Relaxed structures from a DFT study of these cases:
- the Mg-H pair (Mg on Cu's site and interstitial H) in Cu (Fm-3m); 108-site supercell
- Mg on Cu's site in Cu (Fm-3m); 108-site supercell
- interstitial H in Cu (Fm-3m); 108-site supercell

They can include metastable forms, forms that only their symmetry keeps from distorting, and reference structures, such as a clean host or a free molecule. Many lattices were held, and may come from another functional. Learned potentials proposed many of the starting structures, and made any amorphous part.

A supercell with Mg in place of Cu and interstitial H (107 Cu, 1 H and 1 Mg atoms), relaxed in r2SCAN:
109
Lattice="0 0 10.7158 10.7158 0 0 0 10.7158 0" pbc="T T T"
Cu 1.786 1.786 0.001
Cu 5.358 5.358 0.001
Cu 8.93 5.358 0.001
Cu 1.786 8.93 0.001
Cu 1.786 0 1.784
Cu 5.304 0 1.818
Cu 8.984 0 1.818
Cu 0.006 1.795 1.792
Cu 3.566 1.795 1.792
Cu 7.144 1.84 1.818
Cu 1.786 3.576 1.788
Cu 5.349 3.578 1.792
Cu 8.939 3.578 1.792
Cu 0.004 5.358 1.788
Cu 3.568 5.358 1.788
Cu 7.144 5.358 1.784
Cu 1.786 7.139 1.788
Cu 5.349 7.138 1.792
Cu 8.939 7.138 1.792
Cu 0.006 8.921 1.792
Cu 3.566 8.921 1.792
Cu 7.144 8.876 1.818
H 7.144 0 1.939
Cu 0.013 0 3.589
Cu 3.559 0 3.589
Cu 1.786 1.791 3.573
Cu 5.342 1.802 3.596
Cu 8.946 1.802 3.596
Cu 0.007 3.579 3.575
Cu 3.565 3.579 3.575
Cu 7.144 3.585 3.589
Cu 1.786 5.358 3.572
Cu 5.353 5.358 3.573
Cu 8.935 5.358 3.573
Cu 0.007 7.137 3.575
Cu 3.565 7.137 3.575
Cu 7.144 7.131 3.589
Cu 1.786 8.925 3.573
Cu 5.342 8.914 3.596
Cu 8.946 8.914 3.596
Cu 7.144 0 3.657
Cu 1.786 0 5.353
Cu 5.344 0 5.372
Cu 8.943 0 5.372
Cu 0.011 1.794 5.36
Cu 3.561 1.794 5.36
Cu 7.144 1.799 5.372
Cu 1.786 3.578 5.356
Cu 5.35 3.583 5.36
Cu 8.938 3.583 5.36
Cu 0.006 5.358 5.356
Cu 3.566 5.358 5.356
Cu 7.144 5.358 5.353
Cu 1.786 7.138 5.356
Cu 5.35 7.133 5.36
Cu 8.938 7.133 5.36
Cu 0.011 8.921 5.36
Cu 3.561 8.921 5.36
Cu 7.144 8.916 5.372
Cu 0.025 0 7.127
Cu 3.547 0 7.127
Cu 1.786 1.793 7.139
Cu 5.345 1.799 7.135
Cu 8.943 1.799 7.135
Cu 0.007 3.579 7.14
Cu 3.565 3.579 7.14
Cu 7.144 3.597 7.127
Cu 1.786 5.358 7.14
Cu 5.351 5.358 7.139
Cu 8.937 5.358 7.139
Cu 0.007 7.137 7.14
Cu 3.565 7.137 7.14
Cu 7.144 7.119 7.127
Cu 1.786 8.923 7.139
Cu 5.345 8.917 7.135
Cu 8.943 8.917 7.135
Cu 7.144 0 7.156
Cu 1.786 0 8.932
Cu 5.305 0 8.878
Cu 8.983 0 8.878
Cu 0.015 1.797 8.921
Cu 3.557 1.797 8.921
Cu 7.144 1.839 8.878
Cu 1.786 3.578 8.925
Cu 5.347 3.587 8.921
Cu 8.94 3.587 8.921
Cu 0.006 5.358 8.925
Cu 3.566 5.358 8.925
Cu 7.144 5.358 8.932
Cu 1.786 7.138 8.925
Cu 5.347 7.129 8.921
Cu 8.94 7.129 8.921
Cu 0.015 8.919 8.921
Cu 3.557 8.919 8.921
Cu 7.144 8.877 8.878
Mg 7.144 0 10.632
Cu 3.582 0 10.711
Cu 10.705 0 10.711
Cu 5.316 1.828 10.702
Cu 8.971 1.828 10.702
Cu 0.017 3.589 10.714
Cu 3.555 3.589 10.714
Cu 7.144 3.561 10.711
Cu 1.786 5.358 10.715
Cu 0.017 7.127 10.714
Cu 3.555 7.127 10.714
Cu 7.144 7.154 10.711
Cu 5.316 8.888 10.702
Cu 8.971 8.888 10.702

A supercell with Mg in place of Cu and interstitial H (107 Cu, 1 H and 1 Mg atoms), relaxed in r2SCAN:
109
Lattice="0 0 10.7158 10.7158 0 0 0 10.7158 0" pbc="T T T"
Cu 1.79 0.007 1.785
Cu 5.32 0.005 1.825
Cu 8.97 0.048 1.826
Cu 0.018 1.798 1.793
Cu 3.564 1.794 1.792
Cu 7.139 1.824 1.825
Cu 1.789 3.576 1.79
Cu 5.35 3.58 1.792
Cu 8.936 3.581 1.792
Cu 0.009 5.355 1.789
Cu 3.567 5.355 1.79
Cu 7.137 5.354 1.785
Cu 1.789 7.134 1.789
Cu 5.346 7.126 1.793
Cu 8.935 7.098 1.791
Cu 0.046 8.924 1.791
Cu 3.562 8.923 1.792
Cu 7.096 8.89 1.826
H 8.916 8.943 1.772
Cu 0.024 0.011 3.596
Cu 3.557 0.002 3.589
Cu 7.133 0.011 3.575
Cu 1.79 1.794 3.578
Cu 5.347 1.796 3.584
Cu 8.937 1.798 3.59
Cu 0.005 3.577 3.577
Cu 3.568 3.576 3.576
Cu 7.142 3.587 3.589
Cu 1.789 5.354 3.577
Cu 5.349 5.354 3.578
Cu 8.933 5.355 3.581
Cu 0.012 7.131 3.584
Cu 3.567 7.139 3.577
Cu 7.133 7.119 3.596
Cu 1.789 8.926 3.581
Cu 5.346 8.923 3.59
Cu 8.935 8.924 3.618
Cu 1.79 0.003 5.362
Cu 5.354 0.004 5.363
Cu 8.929 0.007 5.362
Cu 0.006 1.794 5.362
Cu 3.568 1.792 5.359
Cu 7.14 1.79 5.363
Cu 1.788 3.575 5.359
Cu 5.352 3.576 5.359
Cu 8.933 3.576 5.361
Cu 0.005 5.354 5.361
Cu 3.569 5.356 5.359
Cu 7.141 5.354 5.362
Cu 1.789 7.139 5.361
Cu 5.349 7.137 5.362
Cu 8.933 7.134 5.36
Cu 0.009 8.926 5.36
Cu 3.567 8.926 5.361
Cu 7.137 8.931 5.362
Cu 0.017 0.002 7.129
Cu 3.557 0.002 7.129
Cu 1.787 1.792 7.14
Cu 5.35 1.794 7.135
Cu 8.936 1.794 7.136
Cu 0.005 3.576 7.14
Cu 3.568 3.575 7.14
Cu 7.142 3.587 7.129
Cu 1.788 5.356 7.141
Cu 5.352 5.356 7.14
Cu 8.933 5.355 7.139
Cu 0.005 7.139 7.139
Cu 3.568 7.139 7.14
Cu 7.142 7.127 7.129
Cu 1.789 8.926 7.139
Cu 5.35 8.924 7.136
Cu 8.936 8.923 7.134
Cu 7.142 0.002 7.155
Cu 1.791 0.004 8.926
Cu 5.317 0.002 8.889
Cu 8.969 0.005 8.891
Cu 0.012 1.796 8.919
Cu 3.563 1.794 8.922
Cu 7.142 1.827 8.889
Cu 1.787 3.576 8.924
Cu 5.35 3.58 8.922
Cu 8.936 3.58 8.922
Cu 0.006 5.354 8.921
Cu 3.568 5.356 8.924
Cu 7.14 5.353 8.926
Cu 1.79 7.137 8.921
Cu 5.347 7.132 8.919
Cu 8.937 7.126 8.918
Cu 0.018 8.923 8.918
Cu 3.564 8.924 8.922
Cu 7.139 8.891 8.891
Cu 0.003 0.011 10.705
Cu 3.583 0.002 10.714
Mg 7.134 0.01 10.706
Cu 1.791 1.79 10.712
Cu 5.317 1.827 10.713
Cu 8.969 1.824 10.711
Cu 0.017 3.587 10.714
Cu 3.557 3.587 10.714
Cu 7.142 3.561 10.714
Cu 1.79 5.354 10.712
Cu 5.354 5.353 10.712
Cu 8.929 5.354 10.709
Cu 0.024 7.119 10.705
Cu 3.557 7.127 10.714
Cu 7.133 7.141 10.705
Cu 1.79 8.931 10.709
Cu 5.32 8.891 10.711
Cu 8.97 8.89 10.668

A supercell with Mg in place of Cu and interstitial H (107 Cu, 1 H and 1 Mg atoms), relaxed in r2SCAN:
109
Lattice="0 0 10.7158 10.7158 0 0 0 10.7158 0" pbc="T T T"
Cu 3.582 0 0.04
Mg 7.151 0 0.011
Cu 10.702 0 0.009
Cu 1.775 1.797 0.011
Cu 5.332 1.832 0.011
Cu 8.968 1.826 0.003
Cu 0.011 3.592 0.003
Cu 3.558 3.589 0.005
Cu 7.148 3.565 0.003
Cu 1.785 5.358 0.001
Cu 5.361 5.358 0.001
Cu 8.928 5.358 0.002
Cu 0.011 7.124 0.003
Cu 3.558 7.127 0.005
Cu 7.148 7.151 0.003
Cu 1.775 8.919 0.011
Cu 5.332 8.884 0.011
Cu 8.968 8.89 0.003
Cu 1.78 0 1.789
Cu 5.326 0 1.829
Cu 8.968 0 1.829
Cu 0.005 1.796 1.797
Cu 3.563 1.798 1.795
Cu 7.147 1.826 1.828
Cu 1.784 3.58 1.793
Cu 5.355 3.585 1.796
Cu 8.936 3.583 1.795
Cu 0.002 5.358 1.792
Cu 3.569 5.358 1.791
Cu 7.146 5.358 1.787
Cu 1.784 7.136 1.793
Cu 5.355 7.131 1.796
Cu 8.936 7.133 1.795
Cu 0.005 8.92 1.797
Cu 3.563 8.918 1.795
Cu 7.147 8.89 1.828
Cu 0.014 0 3.588
Cu 3.556 0 3.588
Cu 7.146 0 3.564
Cu 1.784 1.792 3.575
Cu 5.353 1.794 3.582
Cu 8.936 1.794 3.582
Cu 0.002 3.578 3.575
Cu 3.569 3.578 3.574
Cu 7.146 3.589 3.587
Cu 1.785 5.358 3.574
Cu 5.356 5.358 3.575
Cu 8.934 5.358 3.576
Cu 0.002 7.138 3.575
Cu 3.569 7.138 3.574
Cu 7.146 7.127 3.587
Cu 1.784 8.923 3.575
Cu 5.353 8.921 3.582
Cu 8.936 8.922 3.582
Cu 1.779 0 5.355
Cu 5.365 0 5.356
Cu 8.93 0 5.356
Cu 0 1.793 5.354
Cu 3.567 1.796 5.355
Cu 7.148 1.789 5.354
Cu 1.783 3.579 5.353
Cu 5.357 3.58 5.354
Cu 8.934 3.578 5.357
Cu 0.001 5.358 5.355
Cu 3.569 5.358 5.354
Cu 7.145 5.358 5.356
Cu 1.783 7.137 5.353
Cu 5.357 7.136 5.354
Cu 8.934 7.138 5.357
Cu 0 8.922 5.354
Cu 3.567 8.92 5.355
Cu 7.148 8.927 5.354
Cu 0.011 0 7.122
Cu 3.557 0 7.093
Cu 7.15 0 7.145
Cu 1.775 1.801 7.13
Cu 5.362 1.803 7.124
Cu 8.936 1.794 7.134
Cu 3.568 3.579 7.134
Cu 7.147 3.59 7.127
Cu 10.715 3.58 7.137
Cu 1.784 5.358 7.137
Cu 5.356 5.358 7.138
Cu 8.933 5.358 7.139
Cu 3.568 7.137 7.134
Cu 7.147 7.126 7.127
Cu 10.715 7.136 7.137
Cu 1.775 8.915 7.13
Cu 5.362 8.912 7.124
Cu 8.936 8.921 7.134
Cu 1.739 0 8.932
H 3.561 0 8.932
Cu 5.369 0 8.887
Cu 8.97 0 8.893
Cu 0.005 1.801 8.924
Cu 3.563 1.831 8.924
Cu 7.146 1.826 8.894
Cu 1.78 3.58 8.925
Cu 5.358 3.583 8.923
Cu 8.935 3.583 8.924
Cu 0.001 5.358 8.925
Cu 3.569 5.358 8.925
Cu 7.146 5.358 8.931
Cu 1.78 7.136 8.925
Cu 5.358 7.133 8.923
Cu 8.935 7.133 8.924
Cu 0.005 8.915 8.924
Cu 3.563 8.884 8.924
Cu 7.146 8.89 8.894

A supercell with Mg in place of Cu and interstitial H (107 Cu, 1 H and 1 Mg atoms), relaxed in r2SCAN:
109
Lattice="0 0 10.7158 10.7158 0 0 0 10.7158 0" pbc="T T T"
Mg 7.149 0.001 0.005
Cu 1.782 1.782 0.003
Cu 8.991 1.822 0.008
Cu 0.018 3.593 0.002
Cu 3.538 3.593 0.007
Cu 1.782 5.366 0.001
Cu 5.354 5.37 0.005
Cu 8.941 5.37 0.002
Cu 0.015 7.133 0.001
Cu 3.555 7.133 0.001
Cu 7.147 7.155 0.003
Cu 1.782 8.926 0.001
Cu 5.32 8.895 0.002
Cu 8.968 8.893 0.001
Cu 3.563 10.699 0.002
Cu 10.71 10.71 0.002
Cu 5.249 1.774 0.066
Cu 7.195 3.61 0.051
Cu 8.97 0.002 1.826
Cu 0.016 1.792 1.8
Cu 3.541 1.79 1.813
Cu 7.151 1.822 1.847
Cu 1.78 3.581 1.796
Cu 5.343 3.588 1.811
Cu 8.951 3.584 1.807
Cu 0.007 5.365 1.794
Cu 3.564 5.362 1.791
Cu 7.146 5.37 1.797
Cu 1.784 7.142 1.792
Cu 5.35 7.139 1.794
Cu 8.94 7.14 1.796
Cu 0.008 8.923 1.794
Cu 3.559 8.919 1.796
Cu 7.145 8.893 1.824
Cu 1.781 10.709 1.791
Cu 5.318 10.707 1.832
Cu 1.782 1.788 3.581
Cu 5.346 1.791 3.583
Cu 8.944 1.792 3.588
Cu 0.008 3.58 3.58
Cu 3.562 3.58 3.581
Cu 7.146 3.593 3.59
Cu 1.786 5.364 3.577
Cu 5.351 5.364 3.579
Cu 8.938 5.365 3.579
Cu 0.005 7.143 3.577
Cu 3.566 7.141 3.576
Cu 7.144 7.133 3.587
Cu 1.785 8.922 3.577
Cu 5.35 8.92 3.581
Cu 8.938 8.923 3.58
Cu 0.016 10.711 3.588
Cu 3.552 10.708 3.59
Cu 7.145 10.71 3.566
Cu 0.01 1.788 5.354
Cu 3.562 1.786 5.353
Cu 7.147 1.782 5.354
Cu 1.786 3.578 5.357
Cu 5.35 3.578 5.356
Cu 8.94 3.581 5.352
Cu 0.005 5.364 5.358
Cu 3.566 5.362 5.357
Cu 7.145 5.366 5.354
Cu 1.787 7.142 5.359
Cu 5.352 7.141 5.357
Cu 8.936 7.142 5.356
Cu 0.005 8.922 5.357
Cu 3.566 8.922 5.357
Cu 7.144 8.926 5.354
Cu 1.785 10.709 5.357
Cu 5.356 10.708 5.351
Cu 8.935 10.709 5.353
Cu 1.781 1.786 7.134
Cu 5.345 1.782 7.116
Cu 8.957 1.79 7.113
Cu 0.009 3.58 7.134
Cu 3.559 3.573 7.131
Cu 7.15 3.593 7.11
Cu 1.785 5.362 7.138
Cu 5.354 5.365 7.133
Cu 8.935 5.362 7.136
Cu 0.004 7.141 7.138
Cu 3.567 7.142 7.139
Cu 7.144 7.133 7.127
Cu 1.785 8.922 7.138
Cu 5.35 8.919 7.131
Cu 8.94 8.919 7.131
Cu 0.018 10.708 7.124
Cu 3.554 10.711 7.126
Cu 7.146 10.699 7.135
Cu 7.21 1.774 8.82
Cu 0.011 1.791 8.918
Cu 3.544 1.782 8.917
Cu 1.784 3.578 8.922
Cu 5.31 3.615 8.882
Cu 8.954 3.588 8.915
Cu 0.007 5.364 8.923
Cu 3.561 5.365 8.925
Cu 7.149 5.37 8.926
Cu 1.785 7.141 8.924
Cu 5.35 7.136 8.922
Cu 8.938 7.139 8.922
Cu 0.009 8.92 8.922
Cu 3.559 8.919 8.922
Cu 7.146 8.895 8.892
Cu 1.779 10.708 8.928
Cu 5.315 10.702 8.887
Cu 8.976 10.707 8.889
H 6.259 2.639 9.831
